Relaxed surfaces of Sn3Te4 (Pm-3m)

Miller indices refer to the conventional cell with roughly a = 6.2 Å. A slab's termination, or an adsorbate's site, needn't be the most stable one. Unless it was free, the lattice is the bulk crystal's, which may come from another functional.

A (221) slab (36 Sn and 48 Te atoms), relaxed in r2SCAN+rVV10 with the first 34 atoms held:
84
Lattice="13.6601 0 0 -5.464 16.3921 0 0 0 26.498" pbc="T T F"
Te 2.732 3.187 11.213
Sn 9.562 3.187 11.213
Te 1.366 7.285 11.213
Te 0 11.383 11.213
Sn 6.83 11.383 11.213
Te -1.366 15.481 11.213
Te 0 0 12.231
Sn 6.83 0 12.231
Te -1.366 4.098 12.231
Sn 5.464 4.098 12.231
Te -2.732 8.196 12.231
Sn 4.098 8.196 12.231
Te -4.098 12.294 12.231
Sn 2.732 12.294 12.231
Te 9.562 0.911 13.249
Sn 1.366 5.009 13.249
Te 8.196 5.009 13.249
Te 6.83 9.107 13.249
Sn -1.366 13.205 13.249
Te 5.464 13.205 13.249
Te 5.464 1.821 14.267
Sn 12.294 1.821 14.267
Te 4.098 5.919 14.267
Sn 10.928 5.919 14.267
Te 2.732 10.017 14.267
Sn 9.562 10.017 14.267
Te 1.366 14.115 14.267
Sn 8.196 14.115 14.267
Te 1.366 2.732 15.285
Te 0 6.83 15.285
Sn 6.83 6.83 15.285
Te -1.366 10.928 15.285
Te -2.732 15.026 15.285
Sn 4.098 15.026 15.285
Te 1.108 11.943 7.082
Te -0.147 15.665 7.071
Sn 6.579 15.822 7.447
Te 1.176 0.4 7.929
Sn 8.058 0.215 7.974
Te -1.54 8.661 7.988
Sn 3.866 12.791 7.986
Sn 6.898 4.704 8.228
Sn 5.649 8.598 8.247
Te 10.933 1.689 8.822
Te 9.582 5.237 8.943
Te 7.077 13.393 8.876
Sn 4.07 1.067 8.988
Sn 1.063 9.683 8.956
Te -0.324 13.52 9.017
Te 8.111 9.693 9.098
Te 1.547 5.082 9.481
Te 6.871 2.212 9.918
Te 5.231 6.305 10.001
Sn -1.677 6.546 10.028
Te 4.155 10.538 9.97
Sn -0.131 2.059 10.057
Sn -2.796 10.222 10.108
Sn -4.29 14.722 10.108
Te 3.183 14.687 10.066
Te 5.155 11.177 15.565
Sn 1.369 11.577 16.399
Sn 0.005 16.206 16.361
Sn 3.91 3.661 16.643
Te 11.474 3.905 16.646
Te 9.44 7.694 16.593
Te 7.938 11.897 16.585
Te 6.795 15.981 16.575
Sn 2.564 7.343 16.728
Te 7.198 4.015 16.805
Sn -1.108 8.676 17.233
Te 5.35 8.806 17.344
Te -2.42 13.246 17.427
Sn 1.148 0.871 17.809
Te 2.569 16.109 17.779
Sn 9.4 5.162 18.272
Sn 10.855 1.602 18.368
Te 1.463 9.437 18.426
Sn 7.945 9.538 18.381
Te 4.252 1.424 18.549
Sn 7.063 13.854 18.649
Te 2.927 5.372 18.665
Sn 7.113 2.201 19.051
Te -3.9 14.658 19.371
Te -0.486 1.712 19.989

A (221) slab (18 Sn and 24 Te atoms), relaxed in r2SCAN+rVV10 with the first 21 atoms held:
42
Lattice="8.6394 0 0 4.3197 12.9591 0 0 0 27.5161" pbc="T T F"
Sn 2.16 0.72 11.213
Sn 6.48 0.72 11.213
Te 4.32 7.2 11.213
Te 8.639 7.2 11.213
Te 2.16 3.6 12.231
Te 6.48 3.6 12.231
Sn 8.639 10.079 12.231
Te 0 0 13.249
Te 4.32 0 13.249
Sn 2.16 6.48 13.249
Sn 6.48 6.48 13.249
Sn 4.32 2.88 14.267
Te 6.48 9.359 14.267
Te 10.799 9.359 14.267
Te 4.32 5.76 15.285
Te 8.639 5.76 15.285
Sn 6.48 12.239 15.285
Sn 10.799 12.239 15.285
Te 2.16 2.16 16.303
Te 6.48 2.16 16.303
Sn 4.32 8.639 16.303
Sn 2.298 1.831 7.106
Sn 6.166 2.622 7.692
Te 2.727 4.593 7.76
Te 4.391 0.55 8.726
Te 8.588 1.323 8.97
Sn 6.447 7.99 9.302
Sn 10.843 8.122 9.322
Sn 9.232 4.223 9.807
Te 5.015 4.186 9.879
Te 6.596 10.678 10.159
Te 11.189 10.592 10.717
Te 8.682 8.854 16.415
Te 4.315 11.51 17.314
Sn 2.256 5.004 17.664
Sn 6.402 5.023 17.66
Sn 8.641 1.462 18.05
Te 6.568 8.026 18.395
Te 10.705 8.036 18.38
Te 8.644 4.399 19.557
Te 4.327 4.638 19.577
Sn 8.626 7.216 20.29

A (211) slab (15 Sn and 20 Te atoms), relaxed in r2SCAN+rVV10 with the first 11 atoms held:
35
Lattice="8.6394 0 0 0 10.5811 0 0 0 26.7499" pbc="T T F"
Sn 2.16 3.527 12.128
Sn 6.48 3.527 12.128
Te 2.16 8.818 12.128
Te 6.48 8.818 12.128
Te 0 1.764 13.375
Te 4.32 1.764 13.375
Sn 4.32 7.054 13.375
Sn 2.16 0 14.622
Sn 6.48 0 14.622
Te 2.16 5.291 14.622
Te 6.48 5.291 14.622
Sn 6.252 10.568 7.347
Te 7.234 4.649 7.486
Te 4.661 8.132 7.882
Te 0.002 9.029 8.161
Sn 4.654 3.5 8.314
Te 1.719 2 9.366
Sn 6.807 7.103 9.537
Sn 2.376 7.371 9.621
Te 0.177 4.315 9.754
Te 5.71 1.298 9.86
Te 4.301 5.251 10.749
Sn 8.623 10.512 10.786
Sn 8.623 3.597 15.964
Te 4.301 8.857 16.001
Te 5.71 2.229 16.89
Te 0.177 9.793 16.996
Sn 2.376 6.737 17.129
Sn 6.807 7.005 17.213
Te 1.719 1.527 17.383
Sn 4.654 0.027 18.436
Te 0.002 5.079 18.588
Te 4.661 5.976 18.867
Te 7.234 9.459 19.264
Sn 6.252 3.54 19.403

A (310) slab (36 Sn and 48 Te atoms), relaxed in r2SCAN+rVV10 with the first 34 atoms held:
84
Lattice="12.218 0 0 0 19.3183 0 0 0 25.871" pbc="T T F"
Sn 0 5.795 11.004
Te 3.054 5.795 11.004
Sn 6.109 5.795 11.004
Te 9.163 5.795 11.004
Te 3.054 15.455 11.004
Te 9.163 15.455 11.004
Te 0 2.898 11.97
Sn 3.054 2.898 11.97
Te 6.109 2.898 11.97
Sn 9.163 2.898 11.97
Te 0 12.557 11.97
Sn 3.054 12.557 11.97
Te 6.109 12.557 11.97
Sn 9.163 12.557 11.97
Sn 0 0 12.935
Te 3.054 0 12.935
Sn 6.109 0 12.935
Te 9.163 0 12.935
Te 3.054 9.659 12.935
Te 9.163 9.659 12.935
Te 0 6.761 13.901
Sn 3.054 6.761 13.901
Te 6.109 6.761 13.901
Sn 9.163 6.761 13.901
Te 0 16.421 13.901
Sn 3.054 16.421 13.901
Te 6.109 16.421 13.901
Sn 9.163 16.421 13.901
Te 3.054 3.864 14.867
Te 9.163 3.864 14.867
Sn 0 13.523 14.867
Te 3.054 13.523 14.867
Sn 6.109 13.523 14.867
Te 9.163 13.523 14.867
Te 2.785 17.279 7.041
Sn 12.129 17.173 7.421
Te 3.651 7.956 7.512
Te 5.869 14.181 7.608
Te 12.062 14.248 7.554
Sn 2.914 5.201 8.097
Te 12.185 5.943 8.05
Te 6.003 4.639 8.21
Sn 9.001 4.732 8.196
Sn 2.946 14.581 8.219
Sn 8.774 14.623 8.249
Te 11.72 8.929 8.788
Te 8.949 11.775 8.94
Te 6.183 8.421 8.978
Te 2.853 11.532 9.026
Te 9.489 2.094 9.083
Sn 5.976 11.755 9.207
Sn 12.115 11.898 9.232
Te 5.677 1.898 9.381
Sn 2.983 18.127 9.848
Te 12.211 18.673 9.884
Sn 2.293 8.798 9.963
Te 6.051 18.328 10.031
Sn 9.138 18.364 10.115
Sn 8.98 8.841 10.222
Sn 2.871 10.477 15.648
Sn 3.029 0.955 15.756
Te 12.16 0.99 15.84
Sn 8.402 10.52 15.908
Te 6.102 0.645 15.987
Sn 9.092 1.191 16.023
Te 11.786 17.421 16.49
Sn 6.006 7.421 16.639
Sn 12.085 7.563 16.664
Te 8.962 7.786 16.845
Te 3.38 17.224 16.788
Te 2.84 7.543 16.931
Te 0.074 10.898 16.893
Te 5.611 10.389 17.083
Sn 2.665 4.696 17.622
Sn 9.055 4.737 17.652
Sn 2.892 14.587 17.675
Te 12.112 14.679 17.661
Te 6.076 13.375 17.821
Sn 9.023 14.117 17.774
Te 5.953 5.071 18.317
Te 11.978 5.138 18.263
Te 9.76 11.362 18.359
Sn 6.02 2.146 18.45
Te 8.894 2.039 18.83

A (100) slab (9 Sn and 12 Te atoms), relaxed in r2SCAN+rVV10 with the first 7 atoms held:
21
Lattice="6.109 0 0 0 6.109 0 0 0 29.5525" pbc="T T F"
Te 3.054 0 13.249
Te 0 3.054 13.249
Sn 3.054 3.054 13.249
Te 0 0 16.303
Sn 3.054 0 16.303
Sn 0 3.054 16.303
Te 3.054 3.054 16.303
Te 3.054 0 7.015
Te 0 3.054 7.015
Sn 3.054 3.054 7.12
Sn 3.054 0 9.843
Sn 0 3.054 9.843
Te 3.054 3.054 10.116
Te 0 0 10.596
Te 3.054 0 19.527
Te 0 3.054 19.527
Sn 3.054 3.054 19.6
Sn 3.054 0 22.341
Sn 0 3.054 22.341
Te 3.054 3.054 22.678
Te 0 0 23.041
